Computed properties of Ti2Ta3 (R-3m)

Ti2Ta3 was derived from Ti2W3 (R-3m; itself a constructed crystal) by replacing W by Ta.

Structure relaxed by r2SCAN in our DFT code. Relaxed separately: PBEsol (our DFT code).

Computing times, on virtual CPUs of a shared AMD EPYC server
Method | k-points | One run
r2SCAN (our DFT code) | 10×10×10 | 52 s on 1 CPU
PBEsol (our DFT code) | 10×10×10 | 35 s on 1 CPU
OFR2 (VASP) | 10×10×10 | not given
TPSS (Quantum ESPRESSO) | 10×10×10 | not given
HSE06 (our DFT code) | 8×8×8 | 50 s on 4 CPUs
PBEsol+DMFT (w2dynamics) | 10×10×10 | not given
One run is the wall time to compute the 5-atom cell from scratch, at fixed geometry with those k-points, plus any analysis of its bands, orbitals and charges, which differs between methods. DMFT's k-points and times are for primitive cells, which can have fewer atoms, and one run covers its bands and all the iterations of its loop.

The plasma energy is the unscreened one, from the bands' slopes on the Fermi surface, which was sampled on a fine grid of its own, and not on the k-mesh. It is not the plasmon's energy, which is shifted by transitions between bands. Among metals that have been measured, Drude fits to optical data mostly come within 10% of such values for simple and noble metals. They are up to about 40% lower for transition metals and their compounds, and lower still for strongly correlated ones. The mean over directions is a root mean square. Spin-orbit coupling can matter with Ta: in tests on metals with 5d elements, it lowered the plasma energy by 5% typically and 17% at most. The product ρλ of resistivity and mean free path follows from the Fermi surface alone, which was sampled on a fine grid of its own, and not on the k-mesh. It assumes one mean free path λ for all electrons, and gives neither ρ nor λ by itself. The smaller it is, the less resistivity a thin film's or wire's surfaces add. As a guide to real films it is rough: among metals that have been measured, fits to resistivity against thickness match it for some, and are larger for most, at times tenfold. The mean over directions is a harmonic one. Spin-orbit coupling can matter with Ta: in tests on W and Pt, it raised ρλ by 10 to 25%.

Property | r2SCAN | PBEsol
Formation energy (eV/atom) | 0.067 | 0.052
Volume per atom (Å³) | 17.63 | 17.16
Drude plasma energy (mean over directions), in eV | 5.59 | 5.66
Resistivity times mean free path, ρλ (mean over directions), in 10⁻¹⁶ Ω m² | 6.48 | 5.99

It has no band gap in r2SCAN, and the states at the Fermi level are mainly Ti d and Ta d. It has none in HSE06 either. Dynamical mean-field theory (PBEsol+DMFT in w2dynamics; U = 3.7 eV and J = 0.57 eV on Ti d) describes the paramagnet at 600 K. Such results depend on U and J. The paramagnet is a Fermi liquid. It has a mass enhancement of 1.1 and no large unscreened d moment.

At 0 K, PBEsol finds an imaginary vibration in a supercell of 320 atoms, which may only come from too few k-points, though PBEsol in the program VASP finds no imaginary vibration at the zone centre. In r2SCAN it is unstable against its elements.

The crystal is trigonal (R-3m). Its primitive cell in JSON:
{"lattice_angstrom": [[2.3103, 1.3339, 4.7663], [-2.3103, 1.3339, 4.7663], [0.0, -2.6677, 4.7663]], "species": ["Ti", "Ti", "Ta", "Ta", "Ta"], "fractional": [[0.1994, 0.1994, 0.1994], [0.8006, 0.8006, 0.8006], [0.0, 0.0, 0.0], [0.4027, 0.4027, 0.4027], [0.5973, 0.5973, 0.5973]]}